Relaxed structures from a DFT study of atomic H adsorbed on Ir(111) precovered with 6.8 I per nm²

They can include metastable forms and reference structures, such as a clean host or a free molecule. Learned potentials proposed many of the starting structures, and made any amorphous part.

A slab (HI7Ir96), relaxed in rev-vdW-DF2 with the first 64 atoms held:
104
Lattice="10.9144 0 0 -5.4572 9.4522 0 0 0 27.5" pbc="T T F"
Ir 1.364 0.788 6
Ir 4.093 0.788 6
Ir 6.822 0.788 6
Ir 9.55 0.788 6
Ir 0 3.151 6
Ir 2.729 3.151 6
Ir 5.457 3.151 6
Ir 8.186 3.151 6
Ir -1.364 5.514 6
Ir 1.364 5.514 6
Ir 4.093 5.514 6
Ir 6.822 5.514 6
Ir -2.729 7.877 6
Ir 0 7.877 6
Ir 2.729 7.877 6
Ir 5.457 7.877 6
Ir 0 0 8.228
Ir 2.729 0 8.228
Ir 5.457 0 8.228
Ir 8.186 0 8.228
Ir -1.364 2.363 8.228
Ir 1.364 2.363 8.228
Ir 4.093 2.363 8.228
Ir 6.822 2.363 8.228
Ir -2.729 4.726 8.228
Ir 0 4.726 8.228
Ir 2.729 4.726 8.228
Ir 5.457 4.726 8.228
Ir -4.093 7.089 8.228
Ir -1.364 7.089 8.228
Ir 1.364 7.089 8.228
Ir 4.093 7.089 8.228
Ir 0 1.575 10.456
Ir 2.729 1.575 10.456
Ir 5.457 1.575 10.456
Ir 8.186 1.575 10.456
Ir -1.364 3.938 10.456
Ir 1.364 3.938 10.456
Ir 4.093 3.938 10.456
Ir 6.822 3.938 10.456
Ir -2.729 6.301 10.456
Ir 0 6.301 10.456
Ir 2.729 6.301 10.456
Ir 5.457 6.301 10.456
Ir -4.093 8.665 10.456
Ir -1.364 8.665 10.456
Ir 1.364 8.665 10.456
Ir 4.093 8.665 10.456
Ir 1.364 0.788 12.684
Ir 4.093 0.788 12.684
Ir 6.822 0.788 12.684
Ir 9.55 0.788 12.684
Ir 0 3.151 12.684
Ir 2.729 3.151 12.684
Ir 5.457 3.151 12.684
Ir 8.186 3.151 12.684
Ir -1.364 5.514 12.684
Ir 1.364 5.514 12.684
Ir 4.093 5.514 12.684
Ir 6.822 5.514 12.684
Ir -2.729 7.877 12.684
Ir 0 7.877 12.684
Ir 2.729 7.877 12.684
Ir 5.457 7.877 12.684
Ir 0.008 0.005 14.94
Ir 2.727 0.01 14.905
Ir -1.36 2.361 14.941
Ir 1.355 2.361 14.914
Ir 4.103 2.355 14.899
Ir 6.829 2.365 14.892
Ir -2.722 4.737 14.876
Ir 2.724 4.729 14.887
Ir 5.453 4.722 14.914
Ir -4.084 7.088 14.906
Ir -1.355 7.074 14.926
Ir 1.365 7.085 14.93
Ir 4.098 7.088 14.878
Ir -0.01 9.432 14.9
Ir 2.742 9.448 14.895
Ir 0.012 4.714 14.951
Ir 2.749 1.555 17.07
Ir 5.45 1.575 17.065
Ir 8.204 1.561 17.072
Ir -1.378 3.922 17.148
Ir 1.38 3.944 17.139
Ir 4.129 3.935 17.066
Ir 6.814 3.923 17.075
Ir -2.724 6.277 17.07
Ir 2.74 6.302 17.077
Ir 5.469 6.284 17.078
Ir 1.362 8.635 17.072
Ir 4.109 8.649 17.08
Ir -4.076 8.669 17.096
Ir -1.359 8.66 17.097
Ir -0.009 1.53 17.203
Ir 0.023 6.323 17.197
H -0.002 3.883 18.23
I 6.763 0.792 19.315
I 2.89 3.231 19.335
I 4.185 7.061 19.349
I 8.026 4.62 19.36
I -2.719 8.636 19.448
I -0.251 1.458 19.898
I 0.286 6.376 19.887

A slab (HI7Ir96), relaxed in rev-vdW-DF2 with the first 64 atoms held:
104
Lattice="10.9144 0 0 -5.4572 9.4522 0 0 0 27.5" pbc="T T F"
Ir 1.364 0.788 6
Ir 4.093 0.788 6
Ir 6.822 0.788 6
Ir 9.55 0.788 6
Ir 0 3.151 6
Ir 2.729 3.151 6
Ir 5.457 3.151 6
Ir 8.186 3.151 6
Ir -1.364 5.514 6
Ir 1.364 5.514 6
Ir 4.093 5.514 6
Ir 6.822 5.514 6
Ir -2.729 7.877 6
Ir 0 7.877 6
Ir 2.729 7.877 6
Ir 5.457 7.877 6
Ir 0 0 8.228
Ir 2.729 0 8.228
Ir 5.457 0 8.228
Ir 8.186 0 8.228
Ir -1.364 2.363 8.228
Ir 1.364 2.363 8.228
Ir 4.093 2.363 8.228
Ir 6.822 2.363 8.228
Ir -2.729 4.726 8.228
Ir 0 4.726 8.228
Ir 2.729 4.726 8.228
Ir 5.457 4.726 8.228
Ir -4.093 7.089 8.228
Ir -1.364 7.089 8.228
Ir 1.364 7.089 8.228
Ir 4.093 7.089 8.228
Ir 0 1.575 10.456
Ir 2.729 1.575 10.456
Ir 5.457 1.575 10.456
Ir 8.186 1.575 10.456
Ir -1.364 3.938 10.456
Ir 1.364 3.938 10.456
Ir 4.093 3.938 10.456
Ir 6.822 3.938 10.456
Ir -2.729 6.301 10.456
Ir 0 6.301 10.456
Ir 2.729 6.301 10.456
Ir 5.457 6.301 10.456
Ir -4.093 8.665 10.456
Ir -1.364 8.665 10.456
Ir 1.364 8.665 10.456
Ir 4.093 8.665 10.456
Ir 1.364 0.788 12.684
Ir 4.093 0.788 12.684
Ir 6.822 0.788 12.684
Ir 9.55 0.788 12.684
Ir 0 3.151 12.684
Ir 2.729 3.151 12.684
Ir 5.457 3.151 12.684
Ir 8.186 3.151 12.684
Ir -1.364 5.514 12.684
Ir 1.364 5.514 12.684
Ir 4.093 5.514 12.684
Ir 6.822 5.514 12.684
Ir -2.729 7.877 12.684
Ir 0 7.877 12.684
Ir 2.729 7.877 12.684
Ir 5.457 7.877 12.684
Ir 5.464 0.003 14.931
Ir -1.36 2.357 14.876
Ir 1.363 2.367 14.911
Ir 4.096 2.359 14.894
Ir 6.833 2.354 14.887
Ir -2.728 4.726 14.938
Ir -0.003 4.726 14.892
Ir 2.745 4.718 14.9
Ir 5.471 4.749 14.909
Ir -4.079 7.087 14.933
Ir -1.352 7.082 14.938
Ir 1.364 7.1 14.908
Ir 4.077 7.088 14.895
Ir -5.45 9.443 14.91
Ir -2.73 9.442 14.88
Ir 2.73 9.444 14.941
Ir 0.019 1.571 17.079
Ir 2.737 1.59 17.078
Ir 5.474 1.558 17.069
Ir 8.205 1.566 17.076
Ir -1.343 3.924 17.083
Ir 1.387 3.903 17.073
Ir 4.084 3.939 17.072
Ir 6.849 3.925 17.097
Ir 0.001 6.304 17.079
Ir 2.745 6.298 17.063
Ir 5.434 6.324 17.136
Ir 4.093 8.649 17.098
Ir -4.058 8.68 17.078
Ir -1.348 8.662 17.087
Ir 1.365 8.677 17.195
Ir -2.646 6.299 17.271
H 6.755 5.535 18.049
I 2.729 0.172 19.335
I -1.311 2.31 19.349
I 5.398 3.147 19.341
I 1.375 5.377 19.303
I 4.769 7.523 19.488
I 1.234 8.903 19.866
I -2.401 6.146 19.977

A slab (HI7Ir96), relaxed in rev-vdW-DF2 with the first 64 atoms held:
104
Lattice="10.9144 0 0 -5.4572 9.4522 0 0 0 27.5" pbc="T T F"
Ir 1.364 0.788 6
Ir 4.093 0.788 6
Ir 6.822 0.788 6
Ir 9.55 0.788 6
Ir 0 3.151 6
Ir 2.729 3.151 6
Ir 5.457 3.151 6
Ir 8.186 3.151 6
Ir -1.364 5.514 6
Ir 1.364 5.514 6
Ir 4.093 5.514 6
Ir 6.822 5.514 6
Ir -2.729 7.877 6
Ir 0 7.877 6
Ir 2.729 7.877 6
Ir 5.457 7.877 6
Ir 0 0 8.228
Ir 2.729 0 8.228
Ir 5.457 0 8.228
Ir 8.186 0 8.228
Ir -1.364 2.363 8.228
Ir 1.364 2.363 8.228
Ir 4.093 2.363 8.228
Ir 6.822 2.363 8.228
Ir -2.729 4.726 8.228
Ir 0 4.726 8.228
Ir 2.729 4.726 8.228
Ir 5.457 4.726 8.228
Ir -4.093 7.089 8.228
Ir -1.364 7.089 8.228
Ir 1.364 7.089 8.228
Ir 4.093 7.089 8.228
Ir 0 1.575 10.456
Ir 2.729 1.575 10.456
Ir 5.457 1.575 10.456
Ir 8.186 1.575 10.456
Ir -1.364 3.938 10.456
Ir 1.364 3.938 10.456
Ir 4.093 3.938 10.456
Ir 6.822 3.938 10.456
Ir -2.729 6.301 10.456
Ir 0 6.301 10.456
Ir 2.729 6.301 10.456
Ir 5.457 6.301 10.456
Ir -4.093 8.665 10.456
Ir -1.364 8.665 10.456
Ir 1.364 8.665 10.456
Ir 4.093 8.665 10.456
Ir 1.364 0.788 12.684
Ir 4.093 0.788 12.684
Ir 6.822 0.788 12.684
Ir 9.55 0.788 12.684
Ir 0 3.151 12.684
Ir 2.729 3.151 12.684
Ir 5.457 3.151 12.684
Ir 8.186 3.151 12.684
Ir -1.364 5.514 12.684
Ir 1.364 5.514 12.684
Ir 4.093 5.514 12.684
Ir 6.822 5.514 12.684
Ir -2.729 7.877 12.684
Ir 0 7.877 12.684
Ir 2.729 7.877 12.684
Ir 5.457 7.877 12.684
Ir 0.008 0.004 14.899
Ir 5.46 0.001 14.908
Ir 1.388 2.358 14.902
Ir 4.108 2.375 14.925
Ir 6.814 2.362 14.875
Ir 9.549 2.361 14.887
Ir -2.72 4.722 14.943
Ir 0.003 4.731 14.898
Ir 2.735 4.724 14.93
Ir -4.08 7.07 14.916
Ir -1.367 7.09 14.933
Ir 1.364 7.091 14.876
Ir 4.091 7.076 14.884
Ir -2.733 9.44 14.905
Ir 2.737 9.449 14.916
Ir 5.466 4.737 14.956
Ir 0.016 1.55 17.069
Ir 2.742 1.564 17.091
Ir 5.486 1.581 17.072
Ir 8.213 1.558 17.075
Ir -1.35 3.942 17.07
Ir 1.4 3.934 17.073
Ir 0.018 6.306 17.083
Ir 2.731 6.298 17.074
Ir 5.456 6.297 17.143
Ir -4.075 8.674 17.072
Ir -1.366 8.662 17.093
Ir 1.38 8.669 17.079
Ir 4.088 8.682 17.062
Ir 4.07 3.933 17.201
Ir 6.856 3.915 17.153
Ir -2.668 6.298 17.196
H 6.174 5.13 18.23
I 0.031 3.084 19.315
I 1.361 7.178 19.348
I 5.31 7.962 19.337
I 3.443 0.406 19.444
I 7.017 2.271 19.368
I 3.884 4.127 19.891
I -2.481 6.125 19.89

A slab (HI7Ir96), relaxed in rev-vdW-DF2 with the first 64 atoms held:
104
Lattice="10.9144 0 0 -5.4572 9.4522 0 0 0 27.5" pbc="T T F"
Ir 1.364 0.788 6
Ir 4.093 0.788 6
Ir 6.822 0.788 6
Ir 9.55 0.788 6
Ir 0 3.151 6
Ir 2.729 3.151 6
Ir 5.457 3.151 6
Ir 8.186 3.151 6
Ir -1.364 5.514 6
Ir 1.364 5.514 6
Ir 4.093 5.514 6
Ir 6.822 5.514 6
Ir -2.729 7.877 6
Ir 0 7.877 6
Ir 2.729 7.877 6
Ir 5.457 7.877 6
Ir 0 0 8.228
Ir 2.729 0 8.228
Ir 5.457 0 8.228
Ir 8.186 0 8.228
Ir -1.364 2.363 8.228
Ir 1.364 2.363 8.228
Ir 4.093 2.363 8.228
Ir 6.822 2.363 8.228
Ir -2.729 4.726 8.228
Ir 0 4.726 8.228
Ir 2.729 4.726 8.228
Ir 5.457 4.726 8.228
Ir -4.093 7.089 8.228
Ir -1.364 7.089 8.228
Ir 1.364 7.089 8.228
Ir 4.093 7.089 8.228
Ir 0 1.575 10.456
Ir 2.729 1.575 10.456
Ir 5.457 1.575 10.456
Ir 8.186 1.575 10.456
Ir -1.364 3.938 10.456
Ir 1.364 3.938 10.456
Ir 4.093 3.938 10.456
Ir 6.822 3.938 10.456
Ir -2.729 6.301 10.456
Ir 0 6.301 10.456
Ir 2.729 6.301 10.456
Ir 5.457 6.301 10.456
Ir -4.093 8.665 10.456
Ir -1.364 8.665 10.456
Ir 1.364 8.665 10.456
Ir 4.093 8.665 10.456
Ir 1.364 0.788 12.684
Ir 4.093 0.788 12.684
Ir 6.822 0.788 12.684
Ir 9.55 0.788 12.684
Ir 0 3.151 12.684
Ir 2.729 3.151 12.684
Ir 5.457 3.151 12.684
Ir 8.186 3.151 12.684
Ir -1.364 5.514 12.684
Ir 1.364 5.514 12.684
Ir 4.093 5.514 12.684
Ir 6.822 5.514 12.684
Ir -2.729 7.877 12.684
Ir 0 7.877 12.684
Ir 2.729 7.877 12.684
Ir 5.457 7.877 12.684
Ir 5.474 0.007 14.92
Ir 4.092 2.348 14.906
Ir -1.359 2.355 14.884
Ir 1.366 2.359 14.913
Ir 6.831 2.354 14.899
Ir -2.73 4.732 14.933
Ir -0.004 4.727 14.897
Ir 2.741 4.717 14.904
Ir 5.471 4.742 14.905
Ir -4.076 7.098 14.944
Ir -1.354 7.073 14.925
Ir 1.363 7.098 14.91
Ir 4.083 7.088 14.909
Ir -5.445 9.445 14.911
Ir -2.723 9.439 14.895
Ir 2.729 9.443 14.944
Ir -0.002 1.581 17.074
Ir 2.752 1.57 17.096
Ir 5.461 1.551 17.085
Ir 8.192 1.564 17.078
Ir -1.363 3.934 17.081
Ir 1.379 3.902 17.07
Ir 4.082 3.942 17.069
Ir 6.837 3.961 17.073
Ir -0.009 6.294 17.078
Ir 2.745 6.294 17.071
Ir 5.464 6.302 17.103
Ir -1.325 8.643 17.072
Ir 4.097 8.649 17.102
Ir -4.039 8.675 17.102
Ir -2.712 6.293 17.209
Ir 1.375 8.676 17.203
H -1.169 8.501 18.653
I 9.434 2.396 19.347
I 5.408 3.201 19.313
I 1.287 5.347 19.314
I 4.714 7.427 19.447
I 2.071 0.605 19.493
I -2.612 6.163 19.878
I 1.288 8.909 19.887

A slab (HI7Ir96), relaxed in rev-vdW-DF2 with the first 64 atoms held:
104
Lattice="10.9144 0 0 -5.4572 9.4522 0 0 0 27.5" pbc="T T F"
Ir 1.364 0.788 6
Ir 4.093 0.788 6
Ir 6.822 0.788 6
Ir 9.55 0.788 6
Ir 0 3.151 6
Ir 2.729 3.151 6
Ir 5.457 3.151 6
Ir 8.186 3.151 6
Ir -1.364 5.514 6
Ir 1.364 5.514 6
Ir 4.093 5.514 6
Ir 6.822 5.514 6
Ir -2.729 7.877 6
Ir 0 7.877 6
Ir 2.729 7.877 6
Ir 5.457 7.877 6
Ir 0 0 8.228
Ir 2.729 0 8.228
Ir 5.457 0 8.228
Ir 8.186 0 8.228
Ir -1.364 2.363 8.228
Ir 1.364 2.363 8.228
Ir 4.093 2.363 8.228
Ir 6.822 2.363 8.228
Ir -2.729 4.726 8.228
Ir 0 4.726 8.228
Ir 2.729 4.726 8.228
Ir 5.457 4.726 8.228
Ir -4.093 7.089 8.228
Ir -1.364 7.089 8.228
Ir 1.364 7.089 8.228
Ir 4.093 7.089 8.228
Ir 0 1.575 10.456
Ir 2.729 1.575 10.456
Ir 5.457 1.575 10.456
Ir 8.186 1.575 10.456
Ir -1.364 3.938 10.456
Ir 1.364 3.938 10.456
Ir 4.093 3.938 10.456
Ir 6.822 3.938 10.456
Ir -2.729 6.301 10.456
Ir 0 6.301 10.456
Ir 2.729 6.301 10.456
Ir 5.457 6.301 10.456
Ir -4.093 8.665 10.456
Ir -1.364 8.665 10.456
Ir 1.364 8.665 10.456
Ir 4.093 8.665 10.456
Ir 1.364 0.788 12.684
Ir 4.093 0.788 12.684
Ir 6.822 0.788 12.684
Ir 9.55 0.788 12.684
Ir 0 3.151 12.684
Ir 2.729 3.151 12.684
Ir 5.457 3.151 12.684
Ir 8.186 3.151 12.684
Ir -1.364 5.514 12.684
Ir 1.364 5.514 12.684
Ir 4.093 5.514 12.684
Ir 6.822 5.514 12.684
Ir -2.729 7.877 12.684
Ir 0 7.877 12.684
Ir 2.729 7.877 12.684
Ir 5.457 7.877 12.684
Ir 2.732 0.003 14.877
Ir 5.463 -0.001 14.934
Ir -1.357 2.368 14.903
Ir 1.36 2.36 14.933
Ir 4.101 2.365 14.911
Ir 6.834 2.351 14.904
Ir 0.011 4.72 14.896
Ir 2.739 4.722 14.877
Ir 5.454 4.736 14.917
Ir 8.17 4.72 14.904
Ir -1.356 7.095 14.893
Ir 1.362 7.086 14.936
Ir 4.097 7.098 14.943
Ir 6.823 7.083 14.926
Ir -5.447 9.442 14.889
Ir 2.722 9.438 14.91
Ir 0.018 1.572 17.132
Ir 2.762 1.566 17.084
Ir 5.48 1.57 17.098
Ir 8.179 1.571 17.064
Ir -1.39 3.926 17.069
Ir 1.371 3.942 17.143
Ir 6.823 3.932 17.098
Ir 4.088 3.95 17.065
Ir -2.754 6.299 17.07
Ir 0.006 6.313 17.068
Ir 2.732 6.304 17.085
Ir 4.1 8.641 17.081
Ir -4.076 8.654 17.069
Ir -1.355 8.665 17.081
Ir 5.472 6.315 17.202
Ir 1.358 8.642 17.2
H 0.654 2.774 18.248
I 9.624 0.733 19.329
I -1.394 5.456 19.322
I 2.768 0.068 19.357
I 2.65 4.777 19.358
I 6.122 2.758 19.452
I 5.663 6.531 19.876
I 1.176 8.437 19.876
